Relaxed structures from a DFT study of one added water molecule (whole or as two hydroxyls) in amorphous In-Ga-Zn oxide (In:Ga:Zn = 1:2:1)

They can include metastable forms and reference structures, such as a clean host or a free molecule. Learned potentials proposed many of the starting structures, and made any amorphous part.

A periodic cell (Ga36H2In18O100Zn18), relaxed in HSE06:
174
Lattice="13.0268 0 0 0 13.0268 0 0 0 13.0268" pbc="T T T"
O 8.533 12.899 0.092
O 12.756 3.771 0.199
Ga 3.491 8.009 0.176
Ga 10.318 8.086 0.233
Ga 1.367 2.997 0.539
O 8.12 5.352 0.501
O 5.008 8.972 0.485
O 6.959 2.481 0.564
Ga 8.577 1.542 0.689
O 10.025 9.859 0.918
Ga 11.766 10.345 0.95
Ga 11.186 3.149 0.991
Zn 8.541 11.201 1.027
O 0.006 11.62 1.055
Ga 12.955 0.43 1.341
Ga 1.377 6.018 1.29
O 1.542 1.378 1.362
O 2.17 4.358 1.526
O 4.277 2.49 1.571
O 2.968 6.937 1.657
O 11.61 1.592 1.846
Ga 9.123 5.628 1.986
O 9.733 7.391 1.986
In 3.519 0.423 2.128
O 10.566 4.476 2.147
O 7.442 10.045 2.108
Zn 5.786 9.056 2.281
Ga 3.795 4.078 2.397
O 5.539 4.631 2.409
O 8.514 1.706 2.531
O 0.057 6.314 2.466
In 6.368 2.307 2.586
O 7.025 7.514 2.637
O 2.986 11.493 2.641
Ga 8.495 8.654 2.713
O 9.782 11.979 2.681
O 5.598 0.306 2.772
O 12.032 9.9 2.807
In 0.979 11.013 2.907
Zn 12.689 8.097 3.207
O 1.405 8.948 3.229
Ga 6.495 5.919 3.271
Ga 2.803 7.797 3.3
O 4.292 8.775 3.439
O 0.24 13.019 3.401
Ga 9.223 0.414 3.626
O 8.206 5.189 3.618
Zn 12.054 1.538 3.749
In 11.779 5.19 3.674
Ga 10.564 10.672 3.651
O 3.098 0.962 4.156
O 12.569 3.364 4.22
O 3.222 3.92 4.18
O 9.398 9.339 4.194
Ga 6.066 12.531 4.337
In 3.51 10.386 4.452
O 6.076 2.668 4.601
O 7.785 0.109 4.739
O 10.634 0.735 4.776
Zn 1.418 3.636 4.849
O 5.575 6.316 4.765
O 2.428 6.735 4.778
O 12.135 6.993 4.771
O 5.514 10.867 4.761
Zn 4.233 2.209 5.047
O 1.619 11.086 5.037
Zn 3.894 5.431 5.146
In 1.489 0.184 5.214
Ga 8.641 4.575 5.355
O 11.196 11.011 5.372
O 10.484 4.939 5.502
O 8.587 2.801 5.695
Ga 0.795 6.823 5.7
Ga 7.148 1.608 5.762
O 5.576 0.402 5.955
O 1.068 2.125 6.008
O 0.627 5.026 6.143
Zn 11.945 3.468 6.154
Zn 10.848 6.764 6.241
O 3.75 9.171 6.326
In 9.669 9.923 6.317
Ga 11.248 12.903 6.311
Ga 6.176 6.422 6.48
In 5.95 9.859 6.53
In 0.22 10.408 6.542
O 0.618 8.399 6.554
O 7.669 5.402 6.733
O 13.009 12.512 6.728
O 7.828 10.808 6.784
O 9.48 7.985 6.866
O 3.981 2.351 7.037
O 4.473 5.722 7.018
O 11.233 1.691 7.144
Zn 3.301 7.336 7.125
O 2.678 0.132 7.282
O 6.327 8.009 7.349
Ga 4.483 0.515 7.405
Zn 9.376 2.28 7.394
O 7.787 1.046 7.548
Ga 2.119 2.043 7.51
O 10.116 12.081 7.602
Ga 8.279 12.31 7.795
O 11.715 9.694 7.922
O 1.655 6.583 8.035
O 12.274 3.886 8.122
Ga 0.849 4.915 8.13
Ga 3.364 9.838 8.078
O 4.911 10.846 8.069
Zn 4.299 4.114 8.205
O 11.457 6.747 8.22
O 1.699 10.51 8.194
O 2.224 3.687 8.348
Zn 13.002 8.119 8.455
O 6.134 3.528 8.618
Ga 9.901 7.776 8.646
Ga 12.245 2.078 8.663
O 9.281 3.615 8.75
O 0.911 1.468 8.892
Zn 10.763 4.995 8.909
O 3.711 8.197 8.929
In 1.392 12.428 8.892
O 5.231 0.334 9.039
In 7.571 4.954 8.957
Zn 5.666 7.919 9.261
In 10.922 10.982 9.329
O 9.051 6.382 9.493
Zn 6.064 11.377 9.481
O 7.951 11.803 9.513
In 6.58 1.814 9.592
O 9.627 9.289 9.668
O 3.647 5.028 9.947
O 12.661 12.014 9.903
O 6.225 6.238 10.058
In 2.374 6.838 10.053
O 11.308 1.671 10.17
O 0.8 5.099 10.166
O 0.685 8.08 10.306
O 6.507 9.282 10.341
Zn 2.223 3.739 10.381
O 2.68 12.716 10.565
O 8.192 1.248 10.712
In 9.609 2.788 10.767
O 10.781 4.56 10.822
Ga 8.283 9.268 10.95
H 3.207 11.16 10.957
Ga 11.84 0.142 11.086
Ga 4.395 0.228 11.067
O 5.029 1.965 11.089
O 7.926 4.203 11.137
Ga 4.898 5.596 11.142
O 10.324 12.08 11.056
O 3.588 10.274 11.169
O 5.732 12.064 11.308
Ga 8.45 12.433 11.284
In 9.175 5.919 11.61
In 12.456 5.315 11.746
O 3.768 6.97 11.716
H 2.893 9.854 11.785
Zn 1.868 0.544 12.139
O 2.457 2.843 12.069
O 8.834 7.944 12.088
Ga 0.616 8.328 12.114
In 5.716 10.204 12.1
O 7.901 10.687 12.062
O 12.979 0.674 12.405
O 5.199 4.351 12.473
O 0.908 6.515 12.637
Ga 4.3 2.515 12.681
O 10.925 6.424 12.671
Ga 7.008 4.105 12.766
O 2.089 9.111 12.809
O 3.72 0.552 12.914
O 9.84 2.622 12.903
O 12.101 8.923 12.869

A periodic cell (Ga36In18O99Zn18), relaxed in r2SCAN:
171
Lattice="13.0268 0 0 0 13.0268 0 0 0 13.0268" pbc="T T T"
Ga 3.399 8.146 0.105
O 8.503 12.959 0.077
O 12.759 3.787 0.204
Ga 10.328 8.058 0.253
O 8.077 5.381 0.509
O 6.938 2.505 0.595
Ga 1.373 3.011 0.557
O 4.939 8.97 0.561
Ga 8.565 1.596 0.712
Ga 11.193 3.153 0.99
Ga 11.745 10.339 0.974
O 9.986 9.819 1.066
Zn 8.664 11.321 1.059
O 12.993 11.633 1.056
Ga 1.374 6.056 1.25
Ga 12.94 0.447 1.367
O 1.514 1.418 1.437
O 2.163 4.392 1.538
O 4.269 2.501 1.613
O 2.943 6.996 1.602
O 7.301 10.008 1.68
O 11.568 1.59 1.864
Ga 9.104 5.607 1.991
O 9.707 7.374 1.985
In 3.505 0.42 2.169
O 10.54 4.451 2.159
Ga 3.779 4.101 2.422
O 5.529 4.661 2.447
O 0.014 6.341 2.403
Zn 5.686 9.013 2.359
Ga 8.467 8.722 2.535
O 8.497 1.757 2.559
In 6.34 2.344 2.632
O 7.001 7.579 2.671
O 2.994 11.468 2.674
O 9.744 12.037 2.663
O 5.602 0.309 2.81
O 12.015 9.909 2.834
In 0.973 11.012 2.905
Zn 12.673 8.1 3.189
Ga 6.488 5.963 3.302
Ga 2.77 7.781 3.267
O 1.384 8.951 3.256
O 0.214 13.012 3.413
O 4.269 8.718 3.549
O 8.183 5.192 3.628
Ga 10.52 10.698 3.623
Ga 9.198 0.469 3.655
In 11.786 5.186 3.651
Zn 12.055 1.548 3.762
O 9.215 9.465 4.081
O 3.098 0.943 4.206
O 12.584 3.361 4.227
O 3.232 3.905 4.218
Ga 6.045 12.521 4.379
In 3.485 10.368 4.495
O 6.049 2.668 4.67
O 2.387 6.667 4.7
O 12.122 6.997 4.748
O 7.778 0.101 4.774
O 10.626 0.748 4.779
O 5.572 6.348 4.808
O 5.527 10.823 4.75
Zn 1.428 3.64 4.875
Zn 4.213 2.193 5.114
O 1.596 11.082 5.056
In 1.46 0.183 5.245
Zn 3.886 5.449 5.164
Ga 8.625 4.558 5.364
O 11.129 11.014 5.355
O 10.476 4.918 5.493
O 8.582 2.777 5.702
Ga 0.795 6.822 5.665
Ga 7.122 1.595 5.812
O 5.569 0.352 6.013
O 1.067 2.133 6.041
O 0.619 5.036 6.15
Zn 11.924 3.462 6.15
Zn 10.841 6.743 6.209
In 9.592 9.93 6.274
Ga 11.206 12.902 6.321
O 3.737 9.126 6.366
Ga 6.17 6.423 6.53
O 0.64 8.386 6.539
In 0.204 10.402 6.54
In 5.919 9.826 6.564
O 12.965 12.509 6.731
O 7.66 5.384 6.754
O 9.458 7.972 6.798
O 7.776 10.802 6.824
O 11.214 1.686 7.15
O 4.004 2.292 7.113
O 4.46 5.707 7.051
Zn 3.309 7.311 7.223
O 2.674 0.084 7.297
Zn 9.363 2.272 7.413
O 6.318 7.991 7.447
Ga 4.489 0.427 7.49
Ga 2.135 2.02 7.54
O 7.763 1.05 7.594
O 10.068 12.081 7.619
O 11.717 9.672 7.893
Ga 8.218 12.296 7.854
O 12.266 3.882 8.108
Ga 0.844 4.913 8.123
O 1.656 6.588 8.072
Ga 3.335 9.824 8.097
O 4.895 10.816 8.128
Zn 4.283 4.096 8.24
O 11.444 6.731 8.174
O 1.666 10.478 8.216
O 2.227 3.691 8.342
Zn 13.004 8.107 8.428
Ga 9.892 7.763 8.586
Ga 12.255 2.073 8.653
O 6.102 3.509 8.673
O 9.273 3.632 8.739
O 0.916 1.463 8.909
Zn 10.756 4.994 8.875
In 7.543 4.949 8.984
O 3.698 8.226 9.027
In 1.442 12.408 8.95
O 5.241 0.226 9.127
In 10.969 10.988 9.303
Zn 5.654 7.934 9.378
O 9.015 6.419 9.488
In 6.545 1.764 9.622
O 9.655 9.294 9.592
O 7.879 11.791 9.57
Zn 6.015 11.174 9.655
O 12.689 12.015 9.919
O 3.625 5.009 9.978
O 6.213 6.234 10.123
In 2.315 6.818 10.115
O 11.327 1.687 10.175
O 0.789 5.066 10.162
O 0.595 8.063 10.29
Zn 2.207 3.699 10.386
O 6.542 9.246 10.504
O 2.652 12.812 10.592
O 8.232 1.249 10.685
In 9.619 2.806 10.76
O 10.768 4.591 10.793
Ga 8.363 9.261 10.889
Ga 11.882 0.165 11.091
O 7.917 4.198 11.145
O 10.379 12.091 11.055
Ga 4.369 0.06 11.198
O 5.119 1.782 11.225
Ga 4.856 5.602 11.183
Ga 8.547 12.476 11.256
O 5.456 11.674 11.452
In 9.156 5.928 11.609
In 12.447 5.329 11.739
O 3.733 6.998 11.727
O 8.161 10.718 12.026
O 2.471 2.832 12.086
O 8.85 7.969 12.104
Ga 0.585 8.403 12.088
Zn 1.847 0.546 12.159
O 12.972 0.724 12.438
O 5.166 4.32 12.48
O 0.899 6.558 12.591
In 6.208 10.137 12.574
Ga 4.305 2.47 12.716
O 10.906 6.384 12.715
Ga 6.981 4.115 12.77
O 12.024 8.954 12.834
O 1.995 9.223 12.817
O 9.832 2.656 12.903
O 3.673 0.521 13.003
